Relaxed structures from a DFT study of the ligand transfer Cl* + Sn(acac)2 → acac* + SnCl(acac), which hands acac to a top Mg atom (originally bonded to 5 Cl) on MgCl2(10-14)

They can include metastable forms and reference structures, such as a clean host or a free molecule. Learned potentials proposed many of the starting structures, and made any amorphous part.

A slab (C10Cl48H14Mg24O4Sn), relaxed in r2SCAN+rVV10 with the first 18 atoms held:
101
Lattice="13.0282 0 0 -5.1109 11.9838 0 0 0 27.5" pbc="T T F"
Cl 9.892 1.832 6.002
Cl 6.869 3.83 6.003
Cl 3.846 5.826 6.003
Cl 0.823 7.823 6.002
Cl -2.2 9.82 6
Cl 7.805 11.818 6
Cl 5.068 1.102 6.438
Cl 2.045 3.099 6.439
Cl -0.978 5.096 6.438
Cl 9.027 7.093 6.437
Cl 6.004 9.091 6.437
Cl 2.981 11.088 6.437
Mg 7.574 1.609 6.532
Mg 4.551 3.606 6.533
Mg 1.528 5.603 6.533
Mg -1.496 7.6 6.531
Mg 8.51 9.597 6.531
Mg 5.486 11.595 6.531
Mg 4.965 0.942 8.919
Mg 1.932 2.93 8.917
Mg -1.093 4.92 8.921
Mg 8.911 6.919 8.918
Mg 5.897 8.925 8.918
Mg 2.876 10.934 8.918
Cl 2.511 0.504 8.961
Cl 7.435 1.398 8.963
Cl -0.521 2.498 8.978
Cl 4.408 3.388 8.96
Cl 9.479 4.489 8.975
Cl 1.382 5.382 8.956
Cl 6.458 6.5 8.973
Cl -1.642 7.376 8.954
Cl 3.439 8.509 8.966
Cl 8.366 9.379 8.953
Cl 0.423 10.499 8.97
Cl 5.345 11.381 8.959
Cl 4.892 0.837 11.433
Cl 1.878 2.831 11.427
Cl -1.145 4.839 11.424
Cl 3.914 5.986 11.443
Cl 8.857 6.848 11.415
Cl 5.835 8.835 11.433
Cl 2.809 10.833 11.435
Cl 7.907 11.928 11.447
Mg 2.449 0.411 11.466
Mg -0.587 2.413 11.498
Mg 9.398 4.379 11.48
Mg 6.413 6.397 11.494
Cl 0.902 7.953 11.472
Mg 3.386 8.427 11.473
Cl -2.104 9.929 11.458
Mg 0.365 10.413 11.479
Cl 10.016 1.959 11.618
Cl 6.938 3.991 11.585
Mg 3.789 5.788 13.849
Cl 9.372 4.404 13.909
Mg 0.776 7.762 13.889
Mg -2.245 9.728 13.873
Mg 7.752 11.72 13.858
Cl 2.364 0.228 13.961
Cl -0.533 2.246 13.987
Cl 6.257 6.354 14.001
Cl 3.262 8.279 13.976
Cl 0.255 10.252 13.988
Cl 7.477 1.468 14.088
Mg 9.945 1.876 14.193
Mg 6.894 3.851 14.177
Cl 4.482 3.57 14.287
Cl 5.464 11.525 14.441
Cl 1.489 5.561 14.528
Cl -1.527 7.531 14.509
Cl 8.478 9.512 14.478
H 2.831 2.356 16.018
O 9.859 2.394 16.136
O 7.337 3.651 16.228
H -0.925 4.139 16.268
H 7.302 6.444 16.469
O 5.23 1.558 16.802
C 10.22 3.377 16.847
Sn 7.366 1.476 16.969
C 8.004 4.509 16.96
H 2.703 0.976 17.089
C 2.945 2.041 17.056
H -0.837 2.611 17.135
C -1.347 3.572 17.106
C 7.279 5.761 17.324
C 9.318 4.34 17.357
C 4.369 2.224 17.473
H 6.232 5.54 17.534
H 2.255 2.595 17.69
H -1.167 4.138 18.019
H 9.739 5.119 17.978
H 7.744 6.267 18.168
C 4.662 3.064 18.557
O 6.965 2.561 18.85
H 3.834 3.606 18.993
C 5.9 3.175 19.193
H 6.87 4.723 20.281
C 6.03 4.038 20.414
H 5.126 4.603 20.631
H 6.274 3.405 21.27

A slab (C10Cl48H14Mg24O4Sn), relaxed in r2SCAN+rVV10 with the first 18 atoms held:
101
Lattice="13.0282 0 0 -5.1109 11.9838 0 0 0 27.5" pbc="T T F"
Cl 9.892 1.832 6.002
Cl 6.869 3.83 6.003
Cl 3.846 5.826 6.003
Cl 0.823 7.823 6.002
Cl -2.2 9.82 6
Cl 7.805 11.818 6
Cl 5.068 1.102 6.438
Cl 2.045 3.099 6.439
Cl -0.978 5.096 6.438
Cl 9.027 7.093 6.437
Cl 6.004 9.091 6.437
Cl 2.981 11.088 6.437
Mg 7.574 1.609 6.532
Mg 4.551 3.606 6.533
Mg 1.528 5.603 6.533
Mg -1.496 7.6 6.531
Mg 8.51 9.597 6.531
Mg 5.486 11.595 6.531
Mg 4.966 0.942 8.918
Mg 1.938 2.935 8.917
Mg -1.094 4.926 8.923
Mg 8.914 6.922 8.923
Mg 5.888 8.917 8.914
Mg 2.871 10.923 8.917
Cl 2.516 0.51 8.957
Cl 7.433 1.394 8.964
Cl -0.512 2.505 8.962
Cl 4.412 3.391 8.962
Cl 9.479 4.501 8.987
Cl 1.384 5.385 8.957
Cl 6.46 6.494 8.973
Cl -1.64 7.38 8.955
Cl 3.433 8.496 8.97
Cl 8.362 9.375 8.953
Cl 0.416 10.497 8.969
Cl 5.339 11.374 8.958
Cl 4.888 0.836 11.432
Cl 1.874 2.831 11.435
Cl -1.135 4.839 11.429
Cl 8.861 6.856 11.433
Cl 5.823 8.826 11.424
Cl 2.801 10.818 11.433
Cl 7.922 11.924 11.4
Mg 2.453 0.413 11.464
Cl 10.015 1.979 11.522
Mg -0.588 2.408 11.473
Mg 9.404 4.4 11.505
Cl 3.904 5.958 11.466
Mg 6.404 6.397 11.486
Cl 0.892 7.951 11.469
Mg 3.376 8.407 11.486
Cl -2.113 9.928 11.469
Mg 0.358 10.408 11.479
Cl 6.951 4.021 11.637
Mg 7.733 11.681 13.799
Cl 7.467 1.545 13.904
Mg 3.777 5.744 13.881
Mg 0.761 7.74 13.884
Mg -2.25 9.746 13.887
Cl 2.338 0.232 13.962
Cl -0.605 2.175 13.975
Cl 9.453 4.336 13.966
Cl 6.235 6.393 13.973
Cl 3.241 8.255 13.996
Cl 0.252 10.251 13.988
Mg 9.883 1.8 14.052
Cl 5.399 11.417 14.122
Mg 6.943 3.931 14.305
Cl 1.451 5.519 14.445
Cl -1.548 7.542 14.511
Cl 8.467 9.514 14.529
Cl 4.542 3.607 14.584
H 8.533 6.147 15.817
O 9.586 1.895 16.117
H -1.49 3.533 16.203
O 7.429 3.768 16.342
H 6.977 6.429 16.567
H 5.811 9.592 16.681
Sn 7.529 1.213 16.755
C 7.983 6.052 16.755
C 10.631 1.718 16.9
C 11.505 2.912 17.097
C 7.914 4.614 17.174
O 3.733 11.408 17.166
H -0.513 2.64 17.396
C 4.962 11.357 17.431
C 10.918 0.515 17.498
H 8.463 6.673 17.507
C 5.551 10.001 17.664
H 11.055 3.522 17.889
H 11.872 0.41 17.996
H 4.813 9.341 18.118
H 6.461 10.041 18.261
C 8.376 4.322 18.468
O 8.229 1.945 18.676
H 8.705 5.182 19.032
C 8.496 3.101 19.137
C 9.023 3.099 20.544
H 9.939 2.503 20.572
H 9.225 4.097 20.925
H 8.302 2.597 21.191

A slab (C10Cl48H14Mg24O4Sn), relaxed in r2SCAN+rVV10 with the first 18 atoms held:
101
Lattice="13.0282 0 0 -5.1109 11.9838 0 0 0 27.5" pbc="T T F"
Cl 9.892 1.832 6.002
Cl 6.869 3.83 6.003
Cl 3.846 5.826 6.003
Cl 0.823 7.823 6.002
Cl -2.2 9.82 6
Cl 7.805 11.818 6
Cl 5.068 1.102 6.438
Cl 2.045 3.099 6.439
Cl -0.978 5.096 6.438
Cl 9.027 7.093 6.437
Cl 6.004 9.091 6.437
Cl 2.981 11.088 6.437
Mg 7.574 1.609 6.532
Mg 4.551 3.606 6.533
Mg 1.528 5.603 6.533
Mg -1.496 7.6 6.531
Mg 8.51 9.597 6.531
Mg 5.486 11.595 6.531
Mg 4.969 0.944 8.921
Mg 1.941 2.934 8.914
Mg -1.095 4.926 8.919
Mg 8.906 6.921 8.923
Mg 5.89 8.917 8.919
Mg 2.875 10.928 8.919
Cl 2.517 0.508 8.963
Cl 7.437 1.397 8.964
Cl -0.513 2.501 8.956
Cl 4.413 3.391 8.961
Cl 9.476 4.495 8.979
Cl 1.382 5.383 8.955
Cl 6.456 6.495 8.984
Cl -1.646 7.378 8.955
Cl 3.433 8.504 8.967
Cl 8.361 9.377 8.954
Cl 0.42 10.501 8.969
Cl 5.343 11.377 8.959
Cl 4.898 0.838 11.438
Cl 1.878 2.832 11.426
Cl -1.141 4.836 11.421
Cl 3.896 5.972 11.445
Cl 8.851 6.848 11.429
Cl 5.822 8.831 11.433
Cl 2.806 10.824 11.437
Cl 7.916 11.925 11.424
Mg 2.46 0.417 11.472
Mg -0.578 2.411 11.46
Mg 9.391 4.394 11.486
Mg 6.396 6.39 11.514
Cl 0.888 7.955 11.46
Mg 3.375 8.412 11.482
Cl -2.109 9.934 11.46
Mg 0.363 10.412 11.479
Cl 10.026 1.969 11.553
Cl 6.942 3.993 11.625
Mg 7.769 11.695 13.828
Cl 9.42 4.372 13.932
Mg 3.762 5.73 13.857
Mg 0.757 7.744 13.875
Mg -2.252 9.734 13.876
Cl 2.352 0.227 13.971
Cl -0.546 2.208 13.963
Cl 6.205 6.366 13.995
Cl 3.23 8.259 13.986
Cl 0.248 10.246 13.986
Cl 7.55 1.502 14.079
Mg 9.954 1.926 14.079
Mg 6.854 3.864 14.261
Cl 5.435 11.494 14.306
Cl 4.448 3.53 14.371
Cl 1.439 5.53 14.46
Cl -1.548 7.533 14.513
Cl 8.465 9.499 14.477
H -1.197 3.858 15.858
H 8.524 6.209 16.073
O 9.885 1.933 16.186
O 7.251 3.9 16.188
H 10.354 4.497 16.537
Sn 8.373 0.289 16.648
C 11.201 3.845 16.75
H 6.997 6.533 16.853
C 10.716 2.464 17.037
C 7.955 6.026 16.987
C 7.715 4.55 17.154
H -1.255 4.242 17.584
H 8.475 6.464 17.837
O 7.527 1.687 17.978
O 4.813 11.798 18.141
C 11.201 1.812 18.165
C 8.014 3.969 18.414
C 10.876 0.516 18.598
H 11.947 2.344 18.737
C 7.891 2.635 18.771
H 8.355 4.644 19.187
H 7.051 10.972 19.288
C 6.572 11.867 19.691
H 12.444 0.548 20.092
H 8.793 1.355 20.222
C 8.134 2.224 20.196
H 5.907 11.535 20.491
H 7.181 1.91 20.63
H 8.551 3.027 20.8

A slab (C5Cl47H7Mg24O2), relaxed in r2SCAN+rVV10 with the first 18 atoms held:
85
Lattice="13.0282 0 0 -5.1109 11.9838 0 0 0 27.5" pbc="T T F"
Cl 9.892 1.832 6.002
Cl 6.869 3.83 6.003
Cl 3.846 5.826 6.003
Cl 0.823 7.823 6.002
Cl -2.2 9.82 6
Cl 7.805 11.818 6
Cl 5.068 1.102 6.438
Cl 2.045 3.099 6.439
Cl -0.978 5.096 6.438
Cl 9.027 7.093 6.437
Cl 6.004 9.091 6.437
Cl 2.981 11.088 6.437
Mg 7.574 1.609 6.532
Mg 4.551 3.606 6.533
Mg 1.528 5.603 6.533
Mg -1.496 7.6 6.531
Mg 8.51 9.597 6.531
Mg 5.486 11.595 6.531
Mg 4.962 0.941 8.92
Mg 1.934 2.932 8.915
Mg -1.094 4.931 8.926
Mg 8.914 6.916 8.926
Cl 3.442 8.498 8.941
Mg 5.898 8.929 8.917
Mg 2.876 10.929 8.916
Cl 2.505 0.512 8.981
Cl 7.441 1.393 8.961
Cl -0.521 2.512 9.003
Cl 4.411 3.388 8.953
Cl 9.494 4.49 9.013
Cl 1.382 5.385 8.953
Cl 6.461 6.506 8.972
Cl -1.647 7.384 8.953
Cl 8.362 9.38 8.959
Cl 0.422 10.504 8.962
Cl 5.346 11.381 8.962
Cl 4.912 0.847 11.432
Cl 1.907 2.859 11.42
Cl 6.966 3.959 11.449
Cl -1.136 4.879 11.443
Cl 3.924 5.932 11.412
Cl 8.846 6.846 11.436
Cl 0.872 7.947 11.404
Mg 3.347 8.372 11.434
Cl 5.803 8.824 11.442
Cl -2.115 9.972 11.445
Cl 2.814 10.803 11.429
Mg 2.453 0.44 11.502
Mg -0.558 2.46 11.524
Mg 6.406 6.399 11.49
Mg 0.361 10.414 11.475
Cl 7.885 11.974 11.524
Mg 9.444 4.401 11.553
Cl 10.054 1.971 11.705
Mg 3.776 5.667 13.824
Mg 0.71 7.688 13.817
Mg 6.875 3.676 13.864
Cl 3.197 8.193 13.916
Mg -2.236 9.79 13.861
Cl 2.406 0.296 13.988
Cl -0.463 2.389 13.987
Cl 9.274 4.396 14.011
Cl 6.235 6.256 13.968
Cl 0.266 10.221 13.959
Mg 7.745 11.899 13.952
Cl 7.637 1.465 14.287
Mg 10.071 1.921 14.304
Cl 4.541 3.474 14.398
Cl 1.453 5.479 14.377
Cl -1.598 7.543 14.4
Cl 8.458 9.635 14.384
O 10.963 0.024 14.716
H 5.562 9.469 14.695
C 5.504 9.847 15.712
C 5.354 11.332 15.729
O 10.088 2.222 16.248
H 4.675 9.373 16.235
H 6.429 9.561 16.221
C 4.756 11.924 16.823
C 9.779 1.332 17.079
H 4.394 11.256 17.593
H 8.248 2.157 18.277
C 9.27 1.792 18.412
H 9.868 2.637 18.755
H 9.262 1.002 19.16
